Relaxed structures from a DFT study of interstitial Cl in amorphous In-Zn oxide (In:Zn = 5:1)

They can include metastable forms and reference structures, such as a clean host or a free molecule. Learned potentials proposed many of the starting structures, and made any amorphous part.

A periodic cell (ClIn60O102Zn12, charge -1), relaxed in r2SCAN:
175
Lattice="13.2983 0 0 0 13.2983 0 0 0 13.2983" pbc="T T T"
In 2.971 0.786 0.009
O 5.978 11.217 0.031
In 0.647 11.708 0.226
Zn 6.44 13.131 0.209
In 12.58 5.325 0.255
O 11.081 6.859 0.337
In 7.951 10.387 0.353
O 0.862 0.655 0.492
O 0.54 3.68 0.549
In 6.864 5.322 0.482
In 4.329 7.432 0.508
O 8.537 8.321 0.507
In 11.03 8.962 0.726
O 0.724 6.734 0.902
O 13.152 9.705 0.918
O 2.882 12.121 0.877
In 10.478 12.847 0.912
O 3.378 2.59 0.983
O 3.045 8.922 1.048
O 9.984 10.756 1.153
O 3.411 5.473 1.42
O 12.438 12.127 1.639
O 6.315 1.006 1.711
Zn 10.514 3.441 1.665
O 5.974 6.968 1.745
O 11.532 1.583 1.768
O 8.62 5.704 1.844
In 1.899 3.79 2.11
O 6.084 4.242 2.305
O 11.698 4.852 2.335
Zn 10.486 6.381 2.378
In 0.029 0.541 2.541
In 4.959 2.34 2.457
In 7.864 7.821 2.474
O 8.998 2.768 2.61
O 7.613 9.978 2.579
Zn 3.519 12.188 2.737
In 1.207 7.236 2.794
O 10.223 8.328 2.796
Zn 12.881 10.319 2.795
O 9.509 12.967 2.815
Zn 4.798 5.694 2.868
In 7.776 0.961 3.066
O 1.041 2.189 3.224
In 9.535 10.717 3.234
In 7.857 4.44 3.374
O 3.876 0.586 3.592
O 3.512 3.42 3.62
O 1.055 5.227 3.55
O 13.201 8.519 3.641
O 4.437 10.812 3.62
In 10.597 1.446 3.721
Cl 1.382 11.649 3.713
O 3.002 7.386 3.763
O 12.172 0.213 4.22
O 11.42 10.489 4.157
O 6.906 12.679 4.204
O 7.691 6.677 4.255
In 6.46 10.605 4.349
O 6.21 2.318 4.429
In 12.389 4.681 4.373
O 10.918 6.184 4.63
In 3.725 9.139 4.62
In 2.378 1.785 4.743
In 11.441 8.311 4.747
O 5.76 8.715 4.72
O 4.775 5.571 4.838
O 8.838 1.358 4.894
O 11.319 3.001 4.903
In 2.565 5.534 5.015
O 8.575 10.81 5.137
In 5.294 0.108 5.285
In 4.756 3.54 5.417
O 8.107 4.371 5.398
Zn 6.091 6.98 5.374
In 11.997 11.986 5.547
In 9.104 6.166 5.777
In 8.529 12.833 5.833
O 4.014 1.473 6.123
O 2.69 3.74 6.122
O 9.763 8.212 6.062
O 0.883 1.336 6.17
In 7.585 2.572 6.231
O 0.029 4.8 6.258
O 5.482 11.567 6.378
O 10.641 0.111 6.523
O 2.118 6.76 6.533
O 0.397 11.444 6.578
O 3.368 9.293 6.65
O 6.913 0.673 6.825
In 11.111 2.147 6.752
O 12.464 8.149 6.755
Zn 9.185 9.999 6.858
O 11.056 10.762 7.121
In 0.987 3.183 7.319
O 5.69 3.507 7.313
O 5.729 7.079 7.306
O 9.241 2.7 7.463
In 0.257 6.483 7.476
In 1.112 13.155 7.616
O 8.6 11.845 7.708
In 3.523 7.484 7.815
In 12.881 9.946 7.831
O 9.036 6.114 7.897
In 4.131 10.763 7.904
In 10.509 7.65 8.011
In 4.335 1.862 8.121
O 12.342 2.769 8.218
In 6.691 12.314 8.273
In 10.552 12.392 8.419
O 2.217 1.74 8.531
In 5.875 5.286 8.498
Zn 6.891 8.411 8.48
O 8.755 8.991 8.542
O 2.527 11.952 8.545
O 4.838 13.178 8.626
O 12.663 12.973 8.816
O 11.932 6.17 8.866
O 6.048 10.267 8.875
O 1.459 7.161 9.083
O 1.058 4.205 9.247
O 4.031 5.915 9.337
O 11.513 8.976 9.343
In 9.071 2.626 9.444
O 3.803 8.866 9.415
O 7.294 4.081 9.618
O 0.669 10.293 9.573
O 10.102 0.823 9.699
In 12.243 4.17 9.816
O 6.709 6.919 9.824
In 8.583 5.792 9.994
O 4.818 2.282 10.101
O 10.168 4.182 10.286
In 1.915 8.789 10.316
In 9.612 9.578 10.437
O 10.277 11.632 10.38
O 6.931 12.696 10.439
In 1.783 2.426 10.451
In 1.875 5.669 10.55
In 1.927 11.85 10.537
In 4.757 0.166 10.683
In 12.074 0.336 10.674
In 4.817 7.334 10.795
O 9.788 7.278 10.815
In 11.917 7.301 10.785
In 6.076 10.57 11.017
O 13.031 2.235 11.059
Zn 12.506 10.259 11.05
O 4.128 11.481 11.09
O 2.496 0.549 11.225
In 6.419 2.903 11.209
In 8.898 13.116 11.251
O 8.341 2.103 11.407
O 12.975 5.522 11.403
O 2.644 3.981 11.528
O 0.175 8.435 11.483
O 7.972 10.082 11.563
O 13.276 12.064 11.553
O 2.719 7.268 11.738
O 11.047 9.391 11.996
Zn 9.494 3.666 12.132
O 8.326 5.263 12.234
O 5.083 8.911 12.178
O 1.964 10.362 12.19
O 11.049 0.592 12.483
O 5.169 6.034 12.483
O 4.994 0.778 12.617
Zn 9.3 6.911 12.744
O 5.935 3.555 13.032
In 3.97 4.276 13.036
O 11.084 3.688 13.132
In 3.931 10.547 13.125
In 12.592 2.105 13.178
In 1.287 8.451 13.216
O 8.422 12.679 13.242

A periodic cell (ClIn60O102Zn12, charge -1), relaxed in HSE06:
175
Lattice="13.2983 0 0 0 13.2983 0 0 0 13.2983" pbc="T T T"
In 2.96 0.768 0.012
O 5.989 11.189 0.043
In 0.647 11.71 0.226
Zn 6.441 13.11 0.225
In 12.585 5.329 0.254
O 11.084 6.866 0.343
In 7.954 10.364 0.341
O 0.863 0.649 0.499
In 6.861 5.315 0.475
In 4.346 7.427 0.509
O 8.514 8.309 0.51
O 0.532 3.684 0.575
In 11.042 8.966 0.718
O 0.715 6.75 0.906
O 13.156 9.707 0.911
O 2.872 12.103 0.879
In 10.476 12.828 0.903
O 3.386 2.575 0.975
O 3.063 8.91 1.009
O 9.973 10.743 1.156
O 3.414 5.452 1.41
O 12.439 12.126 1.63
O 6.331 1.001 1.726
Zn 10.548 3.436 1.686
O 5.977 6.945 1.738
O 11.552 1.593 1.788
O 8.609 5.697 1.857
In 1.907 3.758 2.119
O 6.112 4.21 2.282
O 11.703 4.869 2.354
Zn 10.483 6.387 2.355
In 0.02 0.532 2.543
In 4.962 2.316 2.458
In 7.865 7.805 2.471
O 9.015 2.755 2.619
O 7.621 9.958 2.588
Zn 3.507 12.181 2.748
Zn 4.807 5.627 2.842
In 1.175 7.214 2.803
O 10.225 8.328 2.787
Zn 12.879 10.314 2.799
O 9.507 12.966 2.794
In 7.785 0.95 3.074
O 1.089 2.136 3.215
In 9.531 10.712 3.233
In 7.867 4.415 3.365
O 3.888 0.569 3.623
O 3.536 3.396 3.603
O 1.061 5.21 3.557
O 13.17 8.501 3.627
O 4.431 10.803 3.628
In 10.599 1.435 3.723
Cl 1.37 11.638 3.723
O 2.935 7.424 3.8
O 12.161 0.196 4.217
O 11.407 10.491 4.162
O 6.892 12.681 4.215
O 7.69 6.69 4.264
In 6.455 10.608 4.323
O 6.22 2.347 4.438
In 12.378 4.691 4.392
In 3.719 9.148 4.634
O 10.925 6.191 4.661
In 11.432 8.312 4.743
O 5.746 8.741 4.75
In 2.395 1.78 4.757
O 4.753 5.567 4.812
O 8.842 1.342 4.891
O 11.346 2.983 4.9
In 2.558 5.554 5.018
O 8.57 10.831 5.131
In 5.294 0.112 5.305
In 4.745 3.543 5.417
O 8.148 4.365 5.377
Zn 6.069 6.987 5.355
In 11.981 11.986 5.553
In 9.103 6.179 5.768
In 8.515 12.838 5.842
O 4.035 1.495 6.135
O 2.67 3.738 6.078
O 9.775 8.223 6.063
O 0.92 1.335 6.195
In 7.583 2.578 6.215
O 0.037 4.819 6.261
O 5.455 11.591 6.404
O 10.643 0.121 6.532
O 2.141 6.729 6.572
O 0.371 11.461 6.592
In 11.095 2.156 6.747
O 3.365 9.297 6.658
O 6.912 0.683 6.818
O 12.475 8.169 6.76
Zn 9.189 10.017 6.857
O 11.053 10.784 7.139
In 0.992 3.193 7.316
O 5.678 3.532 7.307
O 5.721 7.076 7.298
O 9.223 2.671 7.466
In 0.259 6.503 7.47
In 1.097 13.156 7.631
O 8.586 11.871 7.711
In 3.539 7.492 7.819
In 12.871 9.959 7.837
O 9.056 6.135 7.883
In 4.114 10.768 7.904
In 10.513 7.667 8.001
In 4.341 1.868 8.136
O 12.33 2.801 8.19
In 6.671 12.316 8.268
In 10.544 12.412 8.423
O 2.233 1.774 8.544
In 5.871 5.304 8.489
Zn 6.888 8.424 8.489
O 8.758 9 8.543
O 2.523 11.966 8.554
O 4.842 13.201 8.651
O 12.654 12.992 8.832
O 11.935 6.183 8.852
O 6.024 10.276 8.879
O 1.436 7.144 9.097
O 1.046 4.196 9.254
O 4.042 5.925 9.334
O 11.508 8.974 9.342
In 9.098 2.631 9.443
O 3.782 8.856 9.415
O 7.312 4.121 9.589
O 0.677 10.282 9.565
O 10.106 0.825 9.725
In 12.244 4.189 9.791
O 6.703 6.926 9.817
In 8.588 5.816 9.973
O 4.873 2.275 10.104
O 10.177 4.192 10.269
In 1.899 8.77 10.309
In 9.614 9.585 10.436
O 10.246 11.636 10.364
O 6.927 12.681 10.434
In 1.768 2.421 10.458
In 1.869 5.659 10.546
In 1.941 11.843 10.544
In 4.772 0.176 10.702
In 12.079 0.329 10.695
In 4.805 7.331 10.795
O 9.803 7.272 10.809
In 11.926 7.298 10.758
In 6.075 10.568 11.015
O 13.036 2.22 11.07
Zn 12.521 10.246 11.06
O 4.138 11.488 11.097
O 2.495 0.549 11.227
In 6.452 2.971 11.172
In 8.876 13.104 11.229
O 8.341 2.128 11.376
O 12.958 5.522 11.4
O 2.644 3.976 11.519
O 0.166 8.43 11.49
O 7.966 10.068 11.556
O 13.29 12.054 11.553
O 2.701 7.26 11.719
O 11.035 9.408 11.998
Zn 9.513 3.692 12.12
O 8.321 5.27 12.234
O 5.078 8.91 12.156
O 1.966 10.358 12.182
O 11.091 0.582 12.512
O 5.153 6.038 12.484
O 4.966 0.718 12.649
Zn 9.305 6.921 12.735
O 5.925 3.573 12.988
In 3.962 4.266 13.03
O 11.091 3.688 13.144
In 3.932 10.544 13.11
In 12.6 2.106 13.188
In 1.292 8.451 13.212
O 8.436 12.673 13.214

A periodic cell (In60O102Zn12), relaxed in r2SCAN:
174
Lattice="13.2983 0 0 0 13.2983 0 0 0 13.2983" pbc="T T T"
O 5.936 11.212 0.045
Zn 6.301 13.135 0.243
In 12.524 5.325 0.28
In 0.754 11.704 0.323
O 11.052 6.884 0.379
In 7.931 10.43 0.38
In 6.843 5.408 0.475
In 4.292 7.502 0.469
O 0.78 0.615 0.557
O 0.478 3.675 0.56
O 8.589 8.365 0.569
In 10.956 9.011 0.749
O 3.266 2.673 0.836
O 2.944 12.155 0.796
O 0.632 6.788 0.939
O 13.012 9.852 0.943
In 10.124 13.049 0.878
O 2.962 8.949 1.089
O 10.056 10.917 1.175
O 3.373 5.559 1.419
Zn 10.097 3.89 1.619
O 11.55 1.205 1.697
O 5.985 7.112 1.7
O 6.106 0.941 1.819
O 8.723 5.54 1.884
In 5.073 2.672 1.993
In 1.862 3.76 2.117
O 6.062 4.493 2.266
O 11.668 4.872 2.339
Zn 10.527 6.468 2.474
In 7.864 7.889 2.521
O 0.828 11.801 2.521
O 8.942 2.703 2.57
O 7.634 10.055 2.594
In 0.125 0.532 2.653
In 1.325 7.199 2.782
O 10.223 8.399 2.832
Zn 2.843 11.882 2.768
O 9.282 13.008 2.825
Zn 4.755 5.94 2.885
Zn 13.086 10.224 2.944
In 7.55 0.995 3.244
O 0.857 2.335 3.312
In 9.582 10.805 3.257
O 3.591 3.189 3.466
In 7.772 4.379 3.462
In 10.512 1.473 3.607
O 1.109 5.223 3.558
O 0.057 8.487 3.732
O 3.114 7.367 3.769
O 4.169 10.939 3.846
O 3.043 0.136 3.869
O 12.019 0.073 4.078
O 11.488 10.481 4.146
O 7.671 6.692 4.24
O 6.471 2.654 4.285
In 12.405 4.634 4.339
In 6.507 10.62 4.389
O 6.63 12.743 4.394
O 10.989 6.232 4.632
O 5.765 8.733 4.637
In 3.722 9.112 4.744
In 2.27 1.827 4.785
O 11.329 2.944 4.836
O 4.762 5.524 4.821
In 11.504 8.344 4.786
O 8.818 1.366 4.939
In 2.582 5.509 5.059
O 8.572 10.912 5.129
In 4.636 12.851 5.108
In 4.781 3.434 5.256
O 8.269 4.411 5.429
Zn 6.079 6.982 5.379
In 11.954 12.009 5.575
In 9.141 6.219 5.766
In 8.427 12.913 5.943
O 4.167 1.412 5.966
O 2.67 3.643 6.021
O 9.769 8.257 6.051
O 0.76 1.325 6.193
O 0.02 4.781 6.243
In 7.604 2.643 6.283
O 2.088 6.736 6.545
O 5.422 11.446 6.463
O 0.401 11.45 6.524
O 10.624 0.127 6.559
In 11.076 2.174 6.721
O 3.318 9.276 6.738
O 12.465 8.175 6.781
Zn 9.171 10.024 6.857
O 11.051 10.774 7.135
O 7.1 0.819 7.184
O 5.665 3.533 7.214
In 0.948 3.17 7.321
O 5.69 7.086 7.287
O 9.291 2.886 7.475
In 0.209 6.47 7.473
In 1.07 13.157 7.632
O 8.564 11.783 7.73
O 8.984 6.166 7.902
In 3.472 7.461 7.857
In 12.873 9.977 7.856
In 4.429 1.793 7.995
In 10.47 7.671 8.029
In 4.084 10.721 8.053
O 12.315 2.734 8.222
In 6.654 12.309 8.29
In 10.513 12.399 8.432
O 2.252 1.745 8.473
In 5.832 5.263 8.475
Zn 6.877 8.397 8.487
O 8.73 9.001 8.546
O 2.433 11.913 8.583
O 4.752 13.088 8.59
O 11.888 6.158 8.861
O 6.03 10.233 8.932
O 12.659 12.909 8.885
O 1.405 7.17 9.091
O 0.986 4.197 9.236
O 3.999 5.913 9.324
In 8.935 2.602 9.413
O 11.477 8.973 9.36
O 3.739 8.867 9.456
O 0.594 10.285 9.641
O 10.032 0.833 9.671
O 7.197 4.068 9.673
In 12.155 4.146 9.795
O 6.666 6.911 9.814
O 4.811 2.235 10.01
In 8.533 5.773 9.989
O 10.086 4.144 10.287
In 1.725 2.415 10.394
In 1.856 8.777 10.366
In 9.57 9.585 10.439
O 10.232 11.641 10.395
O 6.861 12.675 10.451
In 4.673 0.16 10.639
In 1.757 5.676 10.557
In 1.821 11.856 10.567
In 12.013 0.322 10.71
In 4.781 7.339 10.771
O 9.737 7.263 10.824
In 11.862 7.296 10.785
In 6.069 10.595 11.042
O 12.985 2.204 11.114
Zn 12.445 10.273 11.122
O 4.082 11.48 11.08
O 2.438 0.553 11.221
In 8.832 13.135 11.212
In 6.29 2.826 11.295
O 8.242 2.09 11.415
O 12.897 5.501 11.41
O 2.596 3.987 11.451
O 0.116 8.414 11.525
O 7.949 10.065 11.612
O 13.217 12.063 11.685
O 2.683 7.236 11.763
O 10.981 9.382 12.012
Zn 9.435 3.62 12.106
O 5.032 8.911 12.183
O 1.929 10.334 12.203
O 8.3 5.273 12.271
O 10.853 0.608 12.422
O 5.161 6.068 12.473
O 4.988 0.878 12.553
Zn 9.301 6.924 12.753
In 3.842 4.436 12.96
O 5.804 3.575 13.129
In 3.906 10.551 13.094
In 12.481 2.104 13.248
O 10.971 3.673 13.208
O 8.257 12.698 13.207
In 2.927 0.813 13.28
In 1.176 8.508 13.272
